Relaxed structures from a DFT study of one Fe atom on free-standing monolayer h-BN with a six-atom hole (one ring) whose 6 rim atoms each carry one H

They can include metastable forms and reference structures, such as a clean host or a free molecule. Learned potentials proposed many of the starting structures, and made any amorphous part.

A slab (B33FeH6N33, net moment 2 μB), relaxed in r2SCAN+rVV10:
73
Lattice="14.9964 0 0 -7.4982 12.9873 0 0 0 14" pbc="T T F"
H 13.465 0.849 5.842
H 0.013 1.959 6.053
N -0.002 2.949 6.242
N 12.495 2.9 6.244
B -1.255 3.64 6.233
B 12.501 1.426 6.281
N -1.251 5.071 6.348
N 11.243 0.717 6.4
H 1.493 0.863 6.404
B 10.001 1.438 6.441
B 2.53 1.459 6.441
N 2.507 2.887 6.415
N 10 2.886 6.424
B 1.259 3.62 6.367
B 11.237 3.617 6.364
N 1.253 5.056 6.438
N 11.246 5.055 6.409
B -2.503 5.783 6.408
B 0.003 5.782 6.42
N 3.752 0.729 6.505
N 6.253 0.723 6.516
N 8.749 0.721 6.489
B 5.008 1.446 6.507
B 7.503 1.442 6.502
N 5.003 2.888 6.499
N 7.502 2.886 6.499
B 3.759 3.613 6.474
B 6.254 3.608 6.51
B 8.75 3.607 6.474
N 6.251 5.049 6.524
N 8.75 5.049 6.492
N 3.752 5.052 6.5
B 2.503 5.775 6.493
B 5.002 5.771 6.529
B 7.5 5.768 6.527
B 9.996 5.773 6.476
N -2.499 7.219 6.473
N 0.001 7.219 6.478
N 2.5 7.214 6.523
N 9.999 7.212 6.52
B -3.748 7.937 6.516
B -1.249 7.94 6.489
B 1.251 7.938 6.513
B 3.749 7.934 6.548
N -3.744 9.374 6.55
N -1.248 9.379 6.519
N 1.248 9.378 6.527
B -2.497 10.101 6.537
B 0 10.101 6.522
B 2.497 10.099 6.532
N -2.491 11.544 6.536
N -0.001 11.543 6.518
N 2.488 11.54 6.504
N 4.943 11.513 6.54
H 5.811 12.02 6.537
B -3.741 12.262 6.547
B -1.246 12.265 6.522
B 1.247 12.264 6.502
B 3.737 12.261 6.478
N 4.999 7.211 6.554
N 7.499 7.21 6.558
B 6.249 7.928 6.573
B 8.749 7.928 6.561
N 3.745 9.372 6.555
N 6.253 9.371 6.597
N 8.745 9.372 6.6
B -4.992 10.096 6.587
B 4.993 10.098 6.57
B 7.498 10.065 6.623
N -4.944 11.513 6.597
H -5.814 12.014 6.621
H 7.497 11.26 6.663
Fe 13.431 2.136 8.158

A slab (B33FeH6N33, net moment 2 μB), relaxed in r2SCAN+rVV10:
73
Lattice="14.9964 0 0 -7.4982 12.9873 0 0 0 14" pbc="T T F"
H 5.756 11.949 5.918
N 4.966 11.517 6.379
H 13.559 0.86 6.487
N 6.273 9.37 6.541
B 5.013 10.08 6.523
H 7.521 11.261 6.459
B 3.732 12.271 6.49
N 11.262 0.72 6.591
B 7.524 10.066 6.559
N 2.505 11.542 6.614
N 8.767 0.724 6.713
B 10.013 1.447 6.699
N 5.024 7.214 6.739
N 7.523 7.213 6.712
B 3.773 7.934 6.747
B 6.272 7.925 6.665
B 8.774 7.931 6.718
N 3.771 9.377 6.667
N 8.765 9.377 6.683
B 2.516 10.1 6.674
B 1.261 12.269 6.701
N 6.275 0.726 6.827
B 7.521 1.447 6.783
B 12.512 1.45 6.81
N 7.525 2.889 6.8
N 10.024 2.885 6.773
B 6.277 3.611 6.835
B 8.776 3.608 6.788
B 11.278 3.609 6.812
N 6.276 5.053 6.806
N 8.774 5.051 6.785
N 11.273 5.053 6.816
B -2.474 5.778 6.835
B 5.026 5.773 6.812
B 7.526 5.769 6.769
B 10.025 5.772 6.787
N -2.475 7.22 6.81
N 0.025 7.223 6.842
N 2.526 7.221 6.816
N 10.022 7.215 6.765
B -3.723 7.938 6.781
B -1.226 7.941 6.817
B 1.273 7.94 6.807
N -3.723 9.377 6.779
N -1.226 9.383 6.799
N 1.272 9.382 6.753
B -4.971 10.102 6.767
B -2.476 10.104 6.805
B 0.021 10.104 6.772
N -4.925 11.517 6.847
N -2.47 11.548 6.832
N 0.02 11.547 6.763
B -1.227 12.269 6.811
N 3.778 0.732 6.931
B 5.03 1.45 6.887
N 5.028 2.892 6.889
N 12.525 2.891 6.854
B -1.226 3.622 6.941
B 3.782 3.617 6.928
N -1.227 5.066 6.887
N 1.28 5.065 6.927
N 3.778 5.058 6.882
B 0.025 5.78 6.891
B 2.526 5.779 6.878
H -5.794 12.022 6.879
B -3.721 12.267 6.876
B 2.555 1.467 7.001
N 2.535 2.893 7.002
B 1.276 3.623 7.008
H 1.521 0.87 7.053
N 0.024 2.96 7.064
H 0.023 1.957 7.156
Fe 5.72 12.876 8.082

A slab (B33FeH6N33), relaxed in r2SCAN+rVV10:
73
Lattice="14.9964 0 0 -7.4982 12.9873 0 0 0 14" pbc="T T F"
H 0.024 2.038 5.918
N 0.002 2.939 6.376
H 13.53 0.829 6.485
H 1.502 0.854 6.461
N 2.515 2.881 6.542
B -1.267 3.632 6.483
B 1.271 3.617 6.521
B 2.538 1.449 6.561
N 12.5 2.886 6.581
N -1.25 5.059 6.606
N 3.755 0.719 6.686
B 5.012 1.435 6.719
N 5.008 2.877 6.71
B 3.766 3.604 6.664
B 11.247 3.604 6.688
N 1.258 5.045 6.662
N 3.757 5.041 6.734
N 11.25 5.045 6.704
B -2.501 5.772 6.693
B 0.005 5.77 6.667
B 2.509 5.765 6.74
N 0.004 7.206 6.744
N 6.256 0.712 6.762
N 8.754 0.71 6.805
N 11.252 0.706 6.84
B 7.508 1.431 6.78
B 10.007 1.427 6.8
B 12.493 1.439 6.8
N 7.507 2.875 6.779
N 10.007 2.875 6.763
B 6.26 3.597 6.764
B 8.757 3.595 6.78
N 6.255 5.037 6.799
N 8.754 5.038 6.792
B 5.007 5.76 6.804
B 7.505 5.757 6.827
B 10.001 5.762 6.775
N -2.496 7.208 6.756
N 2.503 7.201 6.806
N 10.002 7.202 6.821
B -3.745 7.927 6.806
B -1.246 7.929 6.765
B 1.254 7.926 6.797
N -3.742 9.364 6.83
N -1.245 9.369 6.793
N 1.251 9.365 6.83
B -2.495 10.091 6.802
B 0.004 10.09 6.808
N -2.489 11.534 6.779
N 0.003 11.532 6.802
B -3.74 12.253 6.771
B -1.243 12.254 6.777
B 1.252 12.253 6.824
N 5.003 7.198 6.871
N 7.503 7.198 6.881
B 3.752 7.922 6.866
B 6.252 7.915 6.917
B 8.753 7.917 6.881
N 3.747 9.358 6.912
N 8.748 9.361 6.927
B -4.991 10.087 6.877
B 2.5 10.087 6.876
N -4.943 11.506 6.854
N 2.493 11.528 6.872
H -5.814 12.006 6.889
B 3.743 12.25 6.924
N 6.255 9.357 6.988
B 4.994 10.083 6.991
B 7.501 10.052 6.993
H 7.501 11.247 7.045
N 4.943 11.498 7.043
H 5.811 12 7.133
Fe -0.805 1.615 8.082

A slab (B33FeH6N33), relaxed in r2SCAN+rVV10:
73
Lattice="14.9964 0 0 -7.4982 12.9873 0 0 0 14" pbc="T T F"
H 0.073 2.147 5.798
N 0.014 2.928 6.495
N 12.499 2.876 6.737
B -1.253 3.614 6.656
B 1.277 3.638 6.682
H -5.812 12.03 6.677
N 6.225 0.715 6.83
B 4.956 1.43 6.833
B 7.477 1.433 6.828
B 9.985 1.435 6.845
N 2.49 2.898 6.784
N 4.985 2.878 6.823
N 7.488 2.876 6.814
N 9.993 2.876 6.8
B 3.74 3.603 6.793
B 6.233 3.593 6.816
B 8.735 3.595 6.802
B 11.235 3.603 6.763
N -1.254 5.045 6.763
N 6.24 5.038 6.812
N 8.741 5.037 6.796
N 11.242 5.04 6.771
N 1.248 5.068 6.774
N 3.743 5.05 6.794
B -2.507 5.767 6.795
B -0.003 5.778 6.782
B 2.501 5.778 6.816
B 4.992 5.763 6.819
B 7.488 5.756 6.813
B 9.988 5.76 6.794
N -2.506 7.205 6.831
N -0.008 7.215 6.832
N 7.491 7.198 6.83
N 9.991 7.199 6.814
B -3.756 7.927 6.833
B -1.258 7.934 6.844
B 8.74 7.917 6.826
N -3.755 9.364 6.846
N 8.735 9.36 6.834
B -5.004 10.09 6.815
N -4.955 11.503 6.766
B -3.758 12.265 6.837
N 3.702 0.717 6.872
N 8.738 0.716 6.851
N 11.253 0.721 6.906
B 12.467 1.463 6.9
N 2.493 7.216 6.858
N 4.992 7.205 6.851
B 1.243 7.936 6.861
B 3.743 7.929 6.874
B 6.241 7.917 6.859
N -1.258 9.374 6.863
N 1.241 9.376 6.888
N 3.738 9.367 6.908
N 6.246 9.362 6.897
B -2.509 10.097 6.856
B -0.01 10.097 6.878
B 2.491 10.095 6.907
B 4.987 10.084 6.924
B 7.492 10.053 6.89
H 7.497 11.253 6.941
N -2.504 11.537 6.859
N -0.009 11.54 6.877
N 2.487 11.54 6.915
B -1.263 12.26 6.858
B 1.238 12.258 6.883
B 3.741 12.25 6.935
B 2.415 1.437 7.014
N 4.943 11.502 6.955
H 5.821 11.993 6.956
H 13.528 0.856 7.068
Fe 0.425 1.077 7.367
H 1.786 1.016 8.202

A slab (B33FeH6N33, net moment 2 μB), relaxed in r2SCAN+rVV10:
73
Lattice="14.9964 0 0 -7.4982 12.9873 0 0 0 14" pbc="T T F"
H 0.023 2.039 5.915
N 0.002 2.939 6.376
H 13.531 0.828 6.491
H 1.501 0.854 6.471
N 2.515 2.881 6.543
B -1.267 3.631 6.484
B 1.271 3.617 6.521
B 2.537 1.449 6.565
N 12.5 2.885 6.583
N -1.25 5.059 6.605
N 3.755 0.719 6.686
B 5.012 1.435 6.717
N 5.008 2.877 6.709
B 3.766 3.604 6.663
B 11.247 3.604 6.688
N 1.258 5.045 6.661
N 3.757 5.041 6.732
N 11.25 5.044 6.701
B -2.501 5.772 6.69
B 0.005 5.77 6.665
B 2.509 5.764 6.738
N 0.004 7.206 6.74
N 6.256 0.712 6.76
N 8.754 0.71 6.805
N 11.252 0.707 6.844
B 7.508 1.431 6.78
B 10.007 1.427 6.802
B 12.493 1.439 6.804
N 7.507 2.875 6.778
N 10.007 2.875 6.763
B 6.26 3.597 6.762
B 8.757 3.595 6.779
N 6.255 5.037 6.796
N 8.754 5.037 6.789
B 5.007 5.76 6.802
B 7.505 5.757 6.823
B 10.001 5.762 6.772
N -2.496 7.208 6.751
N 2.503 7.201 6.803
N 10.002 7.202 6.816
B -3.746 7.926 6.8
B -1.246 7.929 6.76
B 1.254 7.926 6.793
N -3.742 9.364 6.823
N -1.245 9.369 6.788
N 1.251 9.365 6.827
B -2.495 10.091 6.797
B 0.004 10.09 6.804
N -4.943 11.505 6.848
N -2.489 11.534 6.774
N 0.003 11.532 6.799
B -3.74 12.252 6.768
B -1.243 12.254 6.774
B 1.252 12.252 6.823
N 5.003 7.198 6.868
N 7.503 7.198 6.876
B 3.752 7.922 6.863
B 6.252 7.915 6.913
B 8.753 7.917 6.875
N 3.747 9.358 6.91
N 8.748 9.361 6.92
B -4.991 10.087 6.87
B 2.5 10.087 6.874
N 2.493 11.528 6.872
H -5.814 12.006 6.884
B 3.743 12.249 6.927
N 6.255 9.357 6.984
B 4.994 10.083 6.989
B 7.501 10.052 6.985
H 7.5 11.247 7.035
N 4.943 11.498 7.046
H 5.811 12 7.138
Fe -0.803 1.617 8.085

A slab (B33FeH6N33, net moment 2 μB), relaxed in r2SCAN+rVV10:
73
Lattice="14.9964 0 0 -7.4982 12.9873 0 0 0 14" pbc="T T F"
Fe 0.811 1.624 5.916
H -5.814 11.995 6.887
N 8.739 9.353 7.037
B 7.493 10.048 7.033
B -4.997 10.078 7.032
H 7.493 11.242 6.976
N -4.945 11.493 6.975
N 7.491 7.194 7.147
B 6.241 7.913 7.149
B 8.742 7.911 7.11
N -3.75 9.353 7.11
N 6.246 9.356 7.103
B -2.503 10.083 7.145
N -2.496 11.524 7.146
H 5.812 12.001 7.147
B -3.746 12.245 7.092
N 3.742 0.702 7.172
N 6.24 0.705 7.214
B 2.501 1.435 7.208
B 4.987 1.423 7.216
B 7.486 1.427 7.241
N 7.487 2.87 7.243
B 6.237 3.59 7.241
N 6.24 5.033 7.232
N 8.738 5.033 7.225
B 4.993 5.758 7.25
B 7.489 5.753 7.199
B 9.987 5.756 7.22
N -2.506 7.197 7.218
N 4.992 7.197 7.207
N 9.991 7.194 7.155
B -3.755 7.917 7.158
B -1.257 7.922 7.227
B 3.743 7.922 7.222
N -1.254 9.361 7.193
N 1.243 9.364 7.233
N 3.74 9.36 7.199
B -0.007 10.085 7.216
B 2.492 10.086 7.226
B 4.988 10.082 7.155
N -0.006 11.528 7.221
N 2.486 11.53 7.248
N 4.94 11.501 7.18
B -1.255 12.248 7.196
B 1.24 12.25 7.247
N 8.737 0.708 7.262
N 11.238 0.714 7.339
B 9.982 1.431 7.306
N 4.987 2.87 7.255
N 9.985 2.873 7.313
B 3.747 3.6 7.329
B 8.734 3.592 7.259
N 3.743 5.04 7.318
N 11.237 5.037 7.289
B -2.511 5.76 7.282
B 2.498 5.768 7.33
N -0.007 7.202 7.279
N 2.494 7.204 7.27
B 1.243 7.924 7.26
B 3.737 12.248 7.258
N 2.493 2.881 7.432
B 11.228 3.599 7.358
N -1.26 5.04 7.358
N 1.247 5.054 7.414
B -0.007 5.766 7.354
H 1.462 0.824 7.512
B 12.456 1.445 7.459
N 12.478 2.876 7.476
B -1.273 3.612 7.495
B 1.264 3.627 7.531
H 13.492 0.85 7.555
N -0.005 2.934 7.634
H -0.026 2.028 8.084

A slab (B33H6N33), relaxed in r2SCAN+rVV10:
72
Lattice="14.9964 0 0 -7.4982 12.9873 0 0 0 14" pbc="T T F"
N 3.762 0.738 7.015
N 6.26 0.733 7.006
N 8.753 0.733 6.997
N 11.25 0.738 6.99
H 1.503 0.873 7.027
H 13.509 0.873 6.991
B 2.539 1.471 7.019
B 5.015 1.456 7.01
B 7.506 1.454 7.002
B 9.998 1.456 6.995
B 12.474 1.471 6.994
H 0.008 1.956 7.016
N 2.516 2.897 7.016
N 5.01 2.898 7.009
N 7.506 2.897 7.002
N 10.002 2.898 6.998
N 12.497 2.897 7.001
N 0.008 2.961 7.014
B -1.243 3.627 7.007
B 1.259 3.627 7.013
B 3.764 3.622 7.01
B 6.259 3.619 7.004
B 8.753 3.619 7
B 11.248 3.622 7
N -1.245 5.069 7.006
N 1.262 5.069 7.009
N 3.76 5.062 7.005
N 6.257 5.06 7.001
N 8.755 5.06 6.999
N 11.253 5.062 7.002
B -2.493 5.785 7.003
B 0.008 5.785 7.006
B 2.509 5.785 7.005
B 5.008 5.781 7
B 7.506 5.779 6.998
B 10.005 5.781 7
N -2.491 7.225 7.003
N 0.008 7.227 7.003
N 2.507 7.225 7
N 5.006 7.222 6.994
N 7.506 7.221 6.995
N 10.006 7.222 6.999
B -3.739 7.944 7.001
B -1.241 7.947 7.003
B 1.257 7.947 7
B 3.755 7.944 6.994
B 6.256 7.938 6.991
B 8.757 7.938 6.996
N -3.736 9.382 7.002
N -1.24 9.388 7.003
N 1.256 9.388 6.997
N 3.752 9.382 6.989
N 6.26 9.382 6.985
N 8.753 9.382 6.995
B -4.983 10.105 7.002
B -2.488 10.109 7.004
B 0.008 10.11 7
B 2.505 10.109 6.992
B 4.999 10.105 6.983
B 7.506 10.075 6.987
H 7.506 11.27 6.981
N -4.935 11.522 7.008
N 4.951 11.522 6.977
N -2.482 11.553 7.007
N 0.008 11.553 7.001
N 2.498 11.553 6.991
H -5.805 12.024 7.009
H 5.821 12.024 6.973
B -3.732 12.272 7.011
B -1.238 12.275 7.005
B 1.254 12.275 6.996
B 3.748 12.272 6.985
